Relaxed structures from a DFT study of interstitial H near the interface of SiO2 on the polar faces of GaN

They can include metastable forms and reference structures, such as a clean host or a free molecule. Learned potentials proposed many of the starting structures, and made any amorphous part.

A periodic cell (Ga158H12N150O146Si66), relaxed in HSE06:
532
Lattice="11.0371 11.4701 0 -11.9201 11.4701 0 0.483 -0.349 25.1699" pbc="T T T"
N -9.174 8.862 0.447
N 2.305 8.862 0.447
N -3.019 7.218 0.514
N -3.461 18.688 0.514
N -6.886 11.127 0.618
N 4.593 11.127 0.618
N -2.098 4.197 0.709
N 3.223 5.745 0.724
N 0.119 6.493 0.727
N -6.067 8.023 0.699
N 5.411 8.023 0.699
N -2.539 15.667 0.709
N 2.782 17.215 0.724
N -0.322 17.963 0.727
N -0.769 9.577 0.834
N -5.673 16.362 0.753
N 5.806 16.362 0.753
N -1.21 21.047 0.834
N -1.167 1.202 0.916
N 1.009 3.481 0.858
N -3.76 10.364 0.858
N 7.719 10.364 0.858
N -10.03 11.943 0.856
N 1.448 11.943 0.856
N -1.609 12.672 0.916
N -4.725 13.408 0.909
N 6.754 13.408 0.909
N 0.567 14.951 0.858
N -7.811 14.202 0.974
N 3.668 14.202 0.974
Ga -7.406 9.361 1.227
Ga 4.073 9.36 1.227
Ga -3.466 5.446 1.269
Ga 1.881 7.075 1.272
Ga -1.224 7.748 1.26
Ga -4.28 8.558 1.332
Ga 7.198 8.558 1.332
Ga -10.449 10.101 1.322
Ga 1.029 10.101 1.322
Ga -3.908 16.916 1.269
Ga 1.44 18.545 1.272
Ga -1.666 19.218 1.26
Ga -2.503 2.445 1.444
Ga 2.763 4.007 1.442
Ga -0.356 4.752 1.369
Ga 4.997 6.214 1.378
Ga -5.163 11.596 1.396
Ga 6.315 11.596 1.396
Ga -8.203 12.365 1.362
Ga 3.276 12.365 1.362
Ga -2.945 13.915 1.444
Ga 2.321 15.477 1.442
Ga -0.798 16.222 1.369
Ga 4.556 17.684 1.378
Ga 0.562 1.715 1.504
Ga -2.025 10.901 1.499
Ga 9.454 10.901 1.499
Ga 0.121 13.185 1.504
Ga -6.043 14.668 1.531
Ga 5.436 14.668 1.531
N -1.231 7.785 3.248
N -7.39 9.327 3.225
N 4.089 9.327 3.225
N -1.672 19.256 3.248
N -0.335 4.734 3.325
N -3.423 5.506 3.258
N -6.495 6.266 3.317
N 4.983 6.266 3.317
N 1.896 7.057 3.253
N -4.292 8.545 3.283
N 7.187 8.545 3.283
N -10.459 10.079 3.284
N 1.019 10.079 3.284
N -8.245 12.37 3.339
N 3.234 12.37 3.339
N -0.777 16.204 3.325
N -3.864 16.976 3.258
N 1.454 18.527 3.253
N 0.58 1.687 3.424
N -2.53 2.448 3.394
N 2.763 3.988 3.373
N -2.064 10.855 3.421
N 9.415 10.855 3.421
N -5.171 11.6 3.353
N 6.307 11.6 3.353
N 0.139 13.157 3.424
N -2.971 13.918 3.394
N -6.055 14.671 3.443
N 5.423 14.671 3.443
N 2.322 15.458 3.373
Ga 0.117 6.533 3.905
Ga -2.975 7.27 3.938
Ga -6.068 8.059 3.925
Ga 5.411 8.059 3.925
Ga -9.133 8.825 3.933
Ga 2.346 8.825 3.933
Ga -0.739 9.55 3.948
Ga -0.324 18.003 3.905
Ga -3.416 18.74 3.938
Ga -1.18 21.02 3.948
Ga -1.193 1.18 4.026
Ga 0.996 3.484 3.999
Ga -2.107 4.251 3.965
Ga -5.166 5.007 3.982
Ga 3.213 5.78 3.95
Ga -3.845 10.324 3.973
Ga 7.633 10.324 3.973
Ga -6.938 11.088 3.964
Ga 4.541 11.088 3.964
Ga -10.012 11.856 3.967
Ga 1.467 11.856 3.967
Ga -1.635 12.65 4.026
Ga -4.733 13.38 4.012
Ga 6.746 13.38 4.012
Ga -7.84 14.159 4.005
Ga 3.639 14.159 4.005
Ga 0.555 14.954 3.999
Ga -2.549 15.721 3.965
Ga -5.607 16.477 3.982
Ga 2.772 17.251 3.95
N 0.995 3.467 5.929
N -2.11 4.25 5.915
N -5.176 5.008 5.927
N 3.226 5.768 5.895
N 0.124 6.527 5.877
N -2.976 7.281 5.9
N -6.056 8.054 5.896
N 5.423 8.054 5.896
N -9.13 8.832 5.894
N 2.348 8.832 5.894
N -0.733 9.56 5.9
N -3.845 10.326 5.927
N 7.633 10.326 5.927
N -6.936 11.093 5.926
N 4.543 11.093 5.926
N -10.028 11.855 5.919
N 1.451 11.855 5.919
N -4.749 13.39 5.947
N 6.73 13.39 5.947
N 0.553 14.937 5.929
N -2.552 15.72 5.915
N -5.618 16.478 5.927
N 2.784 17.238 5.895
N -0.317 17.997 5.877
N -3.417 18.751 5.9
N -1.175 21.031 5.9
N -1.636 12.638 5.971
N 9.842 12.638 5.971
N -7.846 14.168 5.953
N 3.633 14.168 5.953
Ga -0.334 4.736 6.529
Ga 1.903 7.042 6.503
Ga -1.211 7.795 6.535
Ga -2.066 10.822 6.543
Ga 9.413 10.822 6.543
Ga -2.983 13.927 6.535
Ga 8.495 13.927 6.535
Ga -0.775 16.206 6.529
Ga 1.462 18.512 6.503
Ga -1.652 19.265 6.535
Ga 0.593 1.676 6.564
Ga 2.748 3.999 6.554
Ga -3.428 5.514 6.59
Ga 4.981 6.276 6.57
Ga -4.293 8.55 6.568
Ga 7.186 8.55 6.568
Ga -7.369 9.314 6.572
Ga 4.11 9.314 6.572
Ga 1.013 10.084 6.572
Ga -5.167 11.602 6.566
Ga 6.312 11.602 6.566
Ga -8.271 12.367 6.553
Ga 3.207 12.367 6.553
Ga 0.151 13.147 6.564
Ga -6.064 14.692 6.553
Ga 5.414 14.692 6.553
Ga 2.306 15.469 6.554
Ga -3.869 16.984 6.59
Ga 4.54 17.746 6.57
Ga 0.571 21.555 6.572
N 1.925 7.046 8.43
N 1.483 18.516 8.43
N 0.605 1.668 8.52
N 2.715 4.011 8.494
N -0.341 4.716 8.471
N 4.986 6.272 8.532
N -1.219 7.798 8.489
N -4.284 8.556 8.532
N 7.195 8.556 8.532
N -7.354 9.314 8.546
N 4.125 9.314 8.546
N 1.013 10.092 8.547
N -2.046 10.81 8.492
N 9.432 10.81 8.492
N -5.158 11.608 8.521
N 6.321 11.608 8.521
N -8.28 12.371 8.504
N 3.199 12.371 8.504
N 0.163 13.138 8.52
N -3.001 13.925 8.462
N 8.477 13.925 8.462
N -6.078 14.7 8.5
N 5.4 14.7 8.5
N 2.274 15.481 8.494
N -0.782 16.186 8.471
N 4.545 17.742 8.532
N -1.66 19.268 8.489
N 0.572 21.562 8.547
N -3.449 5.51 8.553
N -3.891 16.98 8.553
Ga 0.156 6.52 8.996
Ga -1.654 12.643 9.007
Ga 9.825 12.643 9.007
Ga -0.286 17.99 8.996
Ga -2.109 4.221 9.123
Ga 2.33 8.795 9.136
Ga -6.935 11.133 9.118
Ga 4.544 11.133 9.118
Ga -4.758 13.418 9.124
Ga 6.72 13.418 9.124
Ga -7.873 14.199 9.056
Ga 3.606 14.199 9.056
Ga -2.551 15.691 9.123
Ga 1.889 20.265 9.136
Ga 0.973 3.46 9.18
Ga 3.212 5.773 9.172
Ga -2.97 7.284 9.194
Ga -6.019 8.025 9.201
Ga 5.459 8.025 9.201
Ga -0.733 9.543 9.202
Ga -3.807 10.34 9.161
Ga 7.671 10.341 9.161
Ga -10.015 11.865 9.222
Ga 1.463 11.865 9.222
Ga 0.532 14.93 9.18
Ga -5.659 16.455 9.236
Ga 5.82 16.455 9.236
Ga 2.77 17.243 9.172
Ga -3.411 18.754 9.194
Ga -1.175 21.013 9.202
N 0.219 6.52 10.861
N -1.689 12.654 10.883
N 9.79 12.654 10.883
N -7.935 14.229 10.939
N 3.543 14.229 10.939
N -0.223 17.99 10.861
N -2.126 4.206 11.061
N 3.224 5.766 11.095
N 2.371 8.801 11.084
N -3.739 10.369 11.107
N 7.739 10.369 11.107
N -6.947 11.15 11.1
N 4.532 11.15 11.1
N -4.798 13.427 11.071
N 6.681 13.427 11.071
N -2.567 15.676 11.061
N 2.783 17.236 11.095
N 1.93 20.271 11.084
N 0.894 3.429 11.201
N -2.972 7.271 11.171
N -5.997 8.051 11.219
N 5.482 8.051 11.219
N -0.689 9.486 11.242
N 0.452 14.9 11.201
N -5.707 16.426 11.249
N 5.772 16.426 11.249
N -3.414 18.741 11.171
N -1.131 20.956 11.242
N -9.993 11.876 11.278
N 1.486 11.876 11.278
Ga -7.353 9.34 11.46
Ga 4.126 9.34 11.46
Ga -0.379 4.843 11.596
Ga -0.821 16.313 11.596
Ga 0.432 1.573 11.689
Ga -1.134 7.596 11.659
Ga -1.941 10.908 11.666
Ga 9.537 10.908 11.666
Ga -5.123 11.63 11.688
Ga 6.355 11.63 11.688
Ga -8.175 12.518 11.724
Ga 3.303 12.518 11.724
Ga -0.009 13.044 11.689
Ga -3 13.885 11.651
Ga 8.478 13.885 11.651
Ga -6.204 14.589 11.714
Ga 5.275 14.589 11.714
Ga -1.575 19.066 11.659
Ga 2.713 3.998 11.779
Ga -3.462 5.449 11.764
Ga 1.891 7 11.773
Ga 2.271 15.468 11.779
Ga -3.903 16.919 11.764
Ga 1.449 18.47 11.773
Ga -4.211 8.622 11.877
Ga 7.268 8.622 11.877
Ga 1.094 10.033 11.915
Ga 0.652 21.504 11.915
Ga 4.91 6.268 11.953
Ga 4.468 17.738 11.953
O -0.855 6.041 13.049
O -1.297 17.511 13.049
O -0.962 11.803 13.168
O 10.517 11.803 13.168
O -7.046 13.525 13.198
O 4.433 13.525 13.198
H 2.72 3.93 13.309
H 1.669 6.939 13.287
H 2.279 15.401 13.309
H 1.227 18.41 13.287
O -5.275 11.32 13.43
O 6.204 11.32 13.43
O -2.971 13.467 13.414
O 8.508 13.467 13.414
O -3.294 5.304 13.553
O -3.735 16.774 13.553
O -4.082 8.955 13.667
O 7.397 8.955 13.667
O -9.997 9.767 13.659
O 1.481 9.767 13.659
O 4.783 6.383 13.778
O 4.341 17.853 13.778
Si -1.876 5.577 14.238
Si -2.093 12.403 14.236
Si 9.385 12.403 14.236
Si -2.318 17.047 14.238
Si -4.407 10.371 14.387
Si 7.072 10.371 14.387
O -2.98 11.13 14.726
O 8.499 11.13 14.726
Si -6.972 13.892 14.804
Si 4.507 13.892 14.804
O 3.146 8.064 14.925
Si -9.099 9.485 14.949
Si 2.38 9.485 14.949
O -5.869 15.098 14.882
O 5.61 15.098 14.882
O 2.705 19.534 14.925
O -1.337 4.252 14.963
O -7.932 10.622 14.973
O 3.547 10.622 14.973
O -1.779 15.722 14.963
Si 3.923 6.662 15.116
Si 3.482 18.132 15.116
O 2.812 5.475 15.309
O -1.864 6.82 15.274
O -8.42 14.379 15.325
O 3.058 14.379 15.325
O 2.371 16.945 15.309
O -2.306 18.29 15.274
O -0.895 1.681 15.45
O -1.336 13.151 15.45
O 0.975 3.497 15.684
O -5.37 10.252 15.698
O 6.109 10.252 15.698
O -6.508 12.663 15.731
O 4.97 12.663 15.731
O 0.533 14.968 15.684
Si -0.591 3.201 15.93
Si 2.485 4.018 15.925
Si -1.032 14.671 15.93
Si 2.044 15.488 15.925
O -4.11 5.824 16.034
Si -6.739 11.074 15.976
Si 4.739 11.075 15.976
O -4.552 17.294 16.034
Si -5.147 15.77 16.169
Si 6.332 15.77 16.169
O 1.518 9.562 16.3
O 1.077 21.032 16.3
Si -2.964 6.928 16.44
Si -3.405 18.398 16.44
O -6.697 6.761 16.53
O 4.782 6.761 16.53
O -3.296 8.503 16.669
O 8.183 8.503 16.669
O -4.021 14.753 16.708
O 7.457 14.753 16.708
O -0.988 9.851 16.859
O -1.43 21.322 16.859
O -6.297 15.898 17.307
O 5.182 15.898 17.307
O -1.135 3.335 17.466
O 2.62 4.114 17.508
Si -2.464 9.633 17.495
Si 0.484 9.578 17.509
Si 9.015 9.633 17.495
O -7.226 10.798 17.491
O 4.253 10.798 17.491
O -1.577 14.805 17.466
O 2.179 15.584 17.508
Si 0.043 21.048 17.509
O -3.374 10.956 17.687
O 8.105 10.956 17.687
Si 5.269 5.92 17.851
O -2.366 6.448 17.863
Si 4.827 17.39 17.851
O -2.808 17.918 17.863
Si -2.662 3.189 18.047
Si -3.103 14.659 18.047
O 0.527 8.156 18.304
O 0.085 19.626 18.304
O -10.583 10.783 18.528
O 0.896 10.783 18.528
O -4.878 6.414 18.683
O 6.601 6.414 18.683
O -3.349 13.275 18.823
O 8.129 13.275 18.823
Si 2.747 4.855 18.916
O 4.062 5.807 18.913
Si 2.305 16.325 18.916
O 3.621 17.278 18.913
O -2.103 9.188 19.015
O 9.376 9.188 19.015
Si -7.036 11.276 19.025
Si 4.443 11.276 19.025
Si -3.909 11.774 18.995
Si 7.57 11.774 18.995
O -3.122 4.347 19.092
Si -3.346 5.954 19.058
O -3.564 15.817 19.092
Si -3.787 17.424 19.058
O 1.459 5.789 19.209
O -5.496 11.727 19.161
O 5.983 11.727 19.161
O 1.017 17.259 19.209
O -7.923 12.611 19.282
O 3.556 12.611 19.282
Si 0.99 7.287 19.595
Si 0.548 18.757 19.595
O 2.907 3.639 19.946
O 2.465 15.109 19.946
O -7.451 10.032 20.004
O 4.027 10.031 20.004
Si -10.725 11.318 20.057
Si 0.753 11.318 20.057
O 2.267 8.031 20.242
O 1.825 19.501 20.242
O 1.651 1.385 20.278
O -3.321 11.075 20.34
O 8.158 11.075 20.34
O 1.21 12.855 20.278
Si -8.79 13.554 20.282
Si 2.688 13.554 20.282
O -2.879 6.611 20.449
Si -2.044 10.096 20.361
Si 9.435 10.096 20.361
O -3.32 18.081 20.449
O -0.779 11.088 20.488
O 10.699 11.088 20.488
O -0.251 7.127 20.647
O -0.692 18.597 20.647
Si -8.608 9.36 20.937
Si 2.871 9.36 20.937
O -9.796 10.448 21.043
O 1.683 10.448 21.043
Si -1.714 7.356 21.291
Si -2.155 18.826 21.291
O -2.002 8.941 21.473
O -2.444 20.411 21.473
O -7.961 13.654 21.663
O 3.517 13.654 21.663
O -6.567 11.516 22.353
O 4.911 11.516 22.353
O -8.234 8.922 22.462
O 3.244 8.922 22.462
O -1.831 6.757 22.817
Si -7.091 12.953 22.808
Si 4.388 12.953 22.808
O -2.273 18.227 22.817
O -5.751 8.966 23.427
O 5.728 8.966 23.427
O 4.933 4.5 23.505
O 1.136 7.65 23.526
O 4.492 15.971 23.505
O 0.694 19.12 23.526
O -1.685 2.242 23.625
O -3.111 4.42 23.648
O -0.418 4.608 23.554
O 2.338 5.048 23.571
O -5.886 13.725 23.575
O -2.127 13.712 23.625
O 5.593 13.725 23.575
O -3.553 15.89 23.648
O -0.86 16.078 23.554
O 1.896 16.518 23.571
O 1.122 1.182 23.748
O -4.504 6.573 23.665
O 6.974 6.573 23.665
O 0.68 12.652 23.748
O 4.275 6.925 23.82
O -3.16 8.643 23.84
O 8.319 8.643 23.84
Si 2.305 8.701 23.785
Ga -5.875 10.706 23.794
O -1.57 10.657 23.846
Ga 5.604 10.706 23.794
O 9.908 10.657 23.846
O -4.131 11.228 23.828
O 7.348 11.228 23.828
O 3.833 18.395 23.82
Si 1.863 20.171 23.785
Ga 0.775 5.902 23.937
Si -2.951 7.058 23.944
O -9.81 10.203 23.88
O 1.669 10.203 23.88
Ga 0.333 17.372 23.937
Si -3.392 18.528 23.944
O -8.223 12.517 23.954
O 3.256 12.517 23.954
Ga -5.314 15.483 23.97
Ga 6.165 15.483 23.97
Ga -0.623 0.898 24.111
Si -1.682 3.779 24.056
Si 3.784 5.394 24.099
Si -5.741 7.566 24.101
Si 5.738 7.566 24.101
Ga -1.064 12.368 24.111
Si -2.124 15.249 24.056
Si 3.343 16.864 24.099
Si -3.034 10.173 24.261
Si 8.445 10.173 24.261
Si -9.601 11.752 24.268
Si 1.878 11.752 24.268
H 1.502 3.076 25.007
H -0.342 9.349 24.989
H 1.061 14.546 25.007
H -0.783 20.819 24.989
H -4.27 13.023 25.055
H 7.209 13.023 25.055
H -7.248 13.868 25.13
H 4.23 13.868 25.13
